Relaxed surfaces of SrZnO2 (Pnma)

Miller indices refer to the conventional cell with roughly a = 5.8 Å, b = 3.3 Å, c = 11.3 Å. A slab's termination, or an adsorbate's site, needn't be the most stable one. Unless it was free, the lattice is the bulk crystal's, which may come from another functional.

A (101) slab (16 O, 8 Sr and 8 Zn atoms), relaxed in r2SCAN:
32
Lattice="3.3368 0 0 0 12.7376 0 0 0 24.9681" pbc="T T F"
Zn 0.834 4.342 8.041
O 2.503 3.368 8.303
Sr 0.834 10.845 8.425
O 0.834 6.056 8.701
O 2.503 12.555 8.718
O 2.503 9.031 8.85
Zn 0.834 7.912 9.041
Sr 0.834 1.674 9.335
Sr 2.503 5.67 10.5
Zn 2.503 12.13 10.679
O 0.834 11.095 10.958
O 0.834 7.519 11.102
O 2.503 1.201 11.296
O 0.834 3.917 11.395
Sr 2.503 9.292 11.693
Zn 2.503 3.06 11.954
Zn 0.834 7.02 13.014
Sr 0.834 0.788 13.275
O 2.503 6.164 13.573
O 0.834 8.879 13.672
O 2.503 2.562 13.866
O 2.503 11.723 14.01
Zn 0.834 10.688 14.29
Sr 0.834 4.411 14.468
Sr 2.503 8.406 15.633
Zn 2.503 2.168 15.928
O 0.834 1.05 16.118
O 0.834 10.263 16.25
O 2.503 4.025 16.267
Sr 2.503 11.973 16.543
O 0.834 6.713 16.665
Zn 2.503 5.739 16.927

A (012) slab (32 O, 16 Sr and 16 Zn atoms), relaxed in r2SCAN:
64
Lattice="5.8177 0 0 0 13.1506 0 0 0 26.9704" pbc="T T F"
Sr 3.81 7.244 7.763
Zn 4.042 4.059 8.196
O 1.684 8.034 8.233
O 2.558 5.145 8.281
O 5.351 5.421 8.585
O 4.494 2.383 8.779
Zn 1.122 6.411 9.019
Sr 4.814 0.044 9.198
Sr 1.08 3.275 9.193
Zn 4.637 9.962 9.613
O 1.241 0.888 9.772
O 0.252 11.106 9.807
O 3.286 11.277 9.96
O 4.277 8.183 10.053
Sr 1.76 9.164 10.349
Zn 1.73 12.308 10.437
Sr 3.98 5.71 10.706
Zn 4.098 2.508 10.764
O 1.509 6.516 11.049
O 2.596 3.605 11.252
O 5.507 3.761 11.423
O 4.419 0.82 11.655
Zn 1.188 4.838 12.002
Sr 1.124 1.665 12.105
Zn 4.604 8.286 12.083
Sr 4.687 11.545 12.103
O 1.39 12.303 12.48
O 0.289 9.36 12.599
O 3.203 9.508 12.752
O 4.287 6.573 13.01
Zn 1.703 10.574 13.321
Sr 1.772 7.458 13.4
Zn 4.114 0.884 13.65
Sr 4.046 3.999 13.571
O 1.531 4.884 13.96
O 2.615 1.949 14.219
O 5.529 2.098 14.372
O 4.428 12.305 14.491
Zn 1.213 3.171 14.888
Sr 4.694 9.792 14.866
Sr 1.13 13.062 14.867
Zn 4.63 6.619 14.968
O 1.399 10.638 15.315
O 0.311 7.696 15.547
O 3.222 7.852 15.718
O 4.309 4.941 15.922
Zn 1.72 8.949 16.207
Sr 1.837 5.747 16.264
Zn 4.088 12.3 16.534
Sr 4.057 2.294 16.621
O 1.541 3.274 16.917
O 2.532 0.181 17.011
O 5.565 0.351 17.163
O 4.576 10.569 17.198
Zn 1.18 1.495 17.358
Sr 4.738 8.182 17.777
Sr 1.003 11.413 17.772
Zn 4.696 5.046 17.951
O 1.324 9.075 18.191
O 0.467 6.037 18.385
O 4.133 3.423 18.737
O 3.259 6.312 18.69
Zn 1.775 7.398 18.775
Sr 2.008 4.213 19.207

A (011) slab (32 O, 16 Sr and 16 Zn atoms), relaxed in r2SCAN:
64
Lattice="5.8177 0 0 0 11.8125 0 0 0 28.2561" pbc="T T F"
O 1.675 9.471 7.91
O 5.444 3.537 8.011
Zn 0.174 5.179 8.577
Zn 2.59 10.848 8.655
O 4.632 6.511 8.818
O 4.124 0.069 8.909
Sr 0.377 1.547 8.87
Sr 2.346 7.472 8.891
Sr 5.441 9.743 9.205
Sr 3.624 4.01 9.568
O 1.516 5.271 9.974
O 1.355 11.219 10.195
Zn 3.62 0.872 10.652
O 2.265 2.283 10.657
Zn 4.874 6.994 10.692
O 3.448 8.542 10.806
O 5.19 2.523 10.915
O 0.56 8.225 10.894
Zn 0.903 3.737 11.213
Zn 1.964 9.714 11.372
O 4.296 5.577 11.887
O 4.246 11.496 12.023
Sr 0.788 0.723 12.175
Sr 1.927 6.593 12.184
Sr 4.84 9.234 12.812
Sr 3.798 3.255 12.868
O 1.409 4.246 13.062
O 1.378 10.193 13.216
Zn 3.827 0.188 13.847
Zn 4.735 6.118 13.754
O 2.355 1.432 14.059
O 0.414 7.3 14.135
O 3.322 7.591 14.121
O 5.263 1.647 14.197
Zn 0.919 2.89 14.41
Zn 1.826 8.773 14.502
O 4.287 4.698 15.04
O 4.318 10.645 15.194
Sr 1.931 5.657 15.444
Sr 0.889 11.636 15.388
Sr 3.697 2.355 16.082
Sr 4.836 8.298 16.072
O 1.337 3.395 16.233
O 1.387 9.314 16.369
Zn 4.873 5.177 16.884
Zn 3.812 11.154 17.043
O 2.281 0.556 17.341
O 3.469 6.666 17.362
O 0.539 6.349 17.45
O 5.174 0.795 17.599
Zn 0.711 2.207 17.604
Zn 1.965 7.897 17.565
O 4.264 3.672 18.061
O 4.425 9.62 18.282
Sr 0.715 10.881 18.689
Sr 2.532 5.148 19.051
O 1.216 3.009 19.347
Sr 3.286 1.532 19.387
Sr 5.254 7.419 19.365
O 1.723 8.38 19.438
Zn 5.498 4.043 19.601
Zn 3.083 9.712 19.679
O 2.535 11.354 20.245
O 4.583 5.42 20.346

A (102) slab (24 O, 12 Sr and 12 Zn atoms), relaxed in r2SCAN:
48
Lattice="3.3368 0 0 0 16.2414 0 0 0 27.3149" pbc="T T F"
O 2.503 14.213 7.827
Sr 0.834 12.449 7.996
Sr 0.834 16.134 8.19
O 0.834 2.208 8.872
O 2.503 10.734 8.859
Zn 0.834 9.677 9.314
Zn 0.834 5.937 9.489
O 0.834 7.795 9.514
Zn 2.503 2.305 9.73
Zn 2.503 14.245 9.916
O 2.503 16.141 9.979
O 2.503 5.239 10.212
O 0.834 13.259 10.311
Sr 2.503 7.919 11.357
O 0.834 9.831 11.47
Sr 2.503 11.718 11.481
O 2.503 2.295 11.74
Sr 0.834 0.338 11.823
Sr 0.834 4.182 11.939
O 0.834 6.698 12.94
O 2.503 14.905 13.024
Zn 0.834 9.993 13.427
O 0.834 12.018 13.404
Zn 0.834 13.967 13.5
Zn 2.503 2.275 13.815
O 2.503 4.223 13.911
Zn 2.503 6.248 13.888
O 0.834 1.337 14.291
O 2.503 9.543 14.375
Sr 2.503 12.059 15.375
Sr 2.503 15.904 15.492
O 0.834 13.946 15.575
Sr 0.834 4.523 15.834
O 2.503 6.41 15.845
Sr 0.834 8.322 15.957
O 2.503 2.982 17.004
O 0.834 11.002 17.103
O 0.834 0.1 17.336
Zn 0.834 1.997 17.399
Zn 0.834 13.936 17.585
O 2.503 8.446 17.801
Zn 2.503 10.305 17.826
Zn 2.503 6.564 18.001
O 2.503 14.033 18.443
O 0.834 5.507 18.456
Sr 2.503 0.108 19.124
Sr 2.503 3.792 19.319
O 0.834 2.029 19.488
